Relaxed structures: P63/mmc InSe(0001) on P21/m In6S7(101)

6 cells of InSe(0001) on 1 of In6S7(101), with [11-20] along [010]; the film is strained by +0.8% and −3.5% in the plane and +0.9% along its normal. The learned potential PET-MAD placed the film on the substrate, for up to three pairs of terminations. DFT then relaxed up to 6 Å on each side of the interface, with the rest of the substrate held and the rest of the film rigid, and the same atoms of each slab alone.

The interface (84 In, 56 S and 36 Se atoms), relaxed in r2SCAN+rVV10:
176
Lattice="3.8858 0 0 0 21.0825 0 0 0 67.2" pbc="T T F"
S 1.073 14.095 6.752
S 2.38 20.191 6.96
In 3.014 12.636 7.332
S 2.938 7.623 7.71
In 0.434 19.171 8.025
In 2.946 10.03 8.162
In 0.888 1.82 8.364
S 3.172 16.926 8.638
S 0.986 4.717 9.175
In 1.081 15.174 9.168
In 0.994 7.288 9.425
S 1.003 9.969 9.8
S 3.007 13.546 9.838
S 0.883 19.563 10.496
S 2.901 1.765 10.752
In 2.922 4.443 10.894
In 2.839 18.006 11.089
S 2.929 7.061 11.303
S 1.167 16.048 11.663
In 2.941 10.323 12.09
In 2.914 14.188 12.353
In 0.971 1.657 12.469
S 0.971 4.184 12.683
S 0.971 12.516 12.918
S 2.914 18.686 13.621
In 0.971 20.322 13.802
In 2.914 7.137 13.889
S 0.971 8.772 14.069
S 2.914 14.942 14.772
S 2.914 2.192 15.007
In 2.914 4.719 15.221
In 0.971 13.271 15.337
In 0.971 17.07 15.713
S 2.914 11.405 16.021
S 0.971 20.421 16.416
In 0.971 9.482 16.564
In 0.971 1.963 16.776
S 0.971 4.576 16.918
S 2.914 7.938 17.22
S 0.971 14.028 17.764
S 2.914 17.39 18.065
In 2.914 20.003 18.208
In 2.914 12.484 18.419
S 2.914 1.545 18.567
S 0.971 10.561 18.963
In 2.914 4.896 19.27
In 2.914 8.696 19.647
In 0.971 17.248 19.763
S 0.971 19.775 19.977
S 0.971 7.025 20.211
S 2.914 13.194 20.914
In 0.971 14.83 21.095
In 2.914 1.645 21.182
S 0.971 3.28 21.362
S 2.914 9.45 22.066
S 2.914 17.782 22.3
In 2.914 20.31 22.514
In 0.971 7.779 22.63
In 0.971 11.579 23.006
S 2.914 5.914 23.314
S 0.971 14.93 23.709
In 0.971 3.991 23.858
In 0.971 17.554 24.069
S 0.971 20.167 24.211
S 2.914 2.447 24.513
S 0.971 8.537 25.057
S 2.914 11.899 25.359
In 2.914 14.511 25.501
In 2.914 6.993 25.712
S 2.914 17.136 25.861
S 0.971 5.069 26.256
In 2.914 20.487 26.564
In 2.914 3.204 26.94
In 0.971 11.756 27.056
S 0.971 14.283 27.27
S 0.971 1.533 27.504
S 2.914 7.703 28.208
In 0.971 9.338 28.388
In 2.914 17.236 28.475
S 0.971 18.871 28.656
S 2.914 3.958 29.359
S 2.914 12.291 29.594
In 2.914 14.818 29.807
In 0.971 2.287 29.923
In 0.962 6.161 30.217
S 2.716 0.407 30.589
S 0.955 9.42 31.009
In 1.095 19.519 31.157
In 0.963 12.042 31.378
S 0.973 14.695 31.546
S 3.055 17.95 31.686
S 0.884 2.898 32.421
S 2.882 6.507 32.55
In 2.887 9.188 32.884
In 2.828 1.273 33.042
S 2.891 11.768 33.127
S 0.729 20.557 33.609
In 3.427 14.451 34.029
In 3.616 18.237 34.126
In 0.94 6.45 34.185
S 0.934 8.874 34.624
In 0.852 3.834 35.052
S 1.679 17.154 35.123
S 2.798 2.294 35.418
Se 2.101 7.465 38.002
Se 0.105 10.991 37.975
Se 2.021 14.484 38.007
Se 1.973 0.374 38.07
Se 0.176 3.987 38.139
Se 0.026 18.006 38.068
In 2.103 2.666 39.347
In 2.051 9.803 39.281
In 0.081 13.277 39.311
In 1.976 16.783 39.324
In 0.16 6.338 39.362
In 0.034 20.273 39.384
In 2.044 2.73 42.127
In 0.098 6.259 42.133
In 2.039 9.773 42.093
In 0.095 13.284 42.105
In 2.034 16.79 42.107
In 0.092 20.301 42.137
Se 2.038 0.432 43.411
Se 0.096 3.946 43.411
Se 2.038 7.46 43.411
Se 0.096 10.973 43.411
Se 2.038 14.487 43.411
Se 0.096 18.001 43.411
Se 2.04 2.721 46.561
Se 0.097 6.234 46.561
Se 2.04 9.748 46.561
Se 0.097 13.262 46.561
Se 2.04 16.776 46.561
Se 0.097 20.289 46.561
In 2.04 0.416 47.858
In 0.097 3.93 47.858
In 2.04 7.444 47.858
In 0.097 10.957 47.858
In 2.04 14.471 47.858
In 0.097 17.985 47.858
In 2.038 0.412 50.65
In 0.095 3.926 50.65
In 2.038 7.439 50.65
In 0.095 10.953 50.65
In 2.038 14.467 50.65
In 0.095 17.98 50.65
Se 2.038 2.718 51.947
Se 0.096 6.232 51.947
Se 2.038 9.746 51.947
Se 0.096 13.259 51.947
Se 2.038 16.773 51.947
Se 0.096 20.287 51.947
Se 2.039 0.422 55.099
Se 0.096 3.936 55.099
Se 2.039 7.45 55.099
Se 0.096 10.963 55.099
Se 2.039 14.477 55.099
Se 0.096 17.991 55.099
In 2.039 2.727 56.395
In 0.096 6.241 56.395
In 2.039 9.755 56.395
In 0.096 13.269 56.395
In 2.039 16.782 56.395
In 0.096 20.296 56.395
In 2.049 2.738 59.186
In 0.106 6.252 59.186
In 2.049 9.765 59.186
In 0.106 13.279 59.186
In 2.049 16.793 59.186
In 0.106 20.307 59.186
Se 2.049 0.432 60.483
Se 0.106 3.946 60.483
Se 2.049 7.46 60.483
Se 0.106 10.973 60.483
Se 2.049 14.487 60.483
Se 0.106 18.001 60.483

The strained slab of P63/mmc InSe(0001) alone (36 In and 36 Se atoms), relaxed in r2SCAN+rVV10:
72
Lattice="3.8858 0 0 0 21.0825 0 0 0 35.84" pbc="T T F"
Se 2.053 0.443 6.691
Se 0.109 3.957 6.692
Se 2.052 7.471 6.692
Se 0.11 10.986 6.691
Se 2.052 14.501 6.691
Se 0.109 18.014 6.691
In 2.052 2.749 7.991
In 0.109 6.263 7.991
In 2.052 9.778 7.99
In 0.109 13.293 7.99
In 2.051 16.807 7.991
In 0.109 20.319 7.991
In 2.048 2.74 10.781
In 0.104 6.253 10.781
In 2.047 9.767 10.781
In 0.105 13.28 10.781
In 2.047 16.794 10.781
In 0.105 20.308 10.781
Se 2.047 0.435 12.076
Se 0.104 3.949 12.076
Se 2.047 7.463 12.076
Se 0.104 10.976 12.076
Se 2.047 14.49 12.076
Se 0.104 18.004 12.076
Se 2.048 2.724 15.227
Se 0.105 6.238 15.227
Se 2.048 9.751 15.227
Se 0.105 13.265 15.227
Se 2.048 16.779 15.227
Se 0.105 20.293 15.227
In 2.048 0.419 16.524
In 0.105 3.933 16.524
In 2.048 7.447 16.524
In 0.105 10.961 16.524
In 2.048 14.474 16.524
In 0.105 17.988 16.524
In 2.046 0.415 19.316
In 0.103 3.929 19.316
In 2.046 7.442 19.316
In 0.103 10.956 19.316
In 2.046 14.47 19.316
In 0.103 17.984 19.316
Se 2.047 2.721 20.613
Se 0.104 6.235 20.613
Se 2.047 9.749 20.613
Se 0.104 13.262 20.613
Se 2.047 16.776 20.613
Se 0.104 20.29 20.613
Se 2.048 0.425 23.765
Se 0.105 3.939 23.765
Se 2.048 7.453 23.765
Se 0.105 10.967 23.765
Se 2.048 14.48 23.765
Se 0.105 17.994 23.765
In 2.047 2.73 25.061
In 0.105 6.244 25.061
In 2.047 9.758 25.061
In 0.105 13.272 25.061
In 2.047 16.785 25.061
In 0.105 20.299 25.061
In 2.057 2.741 27.852
In 0.115 6.255 27.852
In 2.057 9.768 27.852
In 0.115 13.282 27.852
In 2.057 16.796 27.852
In 0.115 20.31 27.852
Se 2.057 0.435 29.149
Se 0.114 3.949 29.149
Se 2.057 7.463 29.149
Se 0.114 10.976 29.149
Se 2.057 14.49 29.149
Se 0.114 18.004 29.149
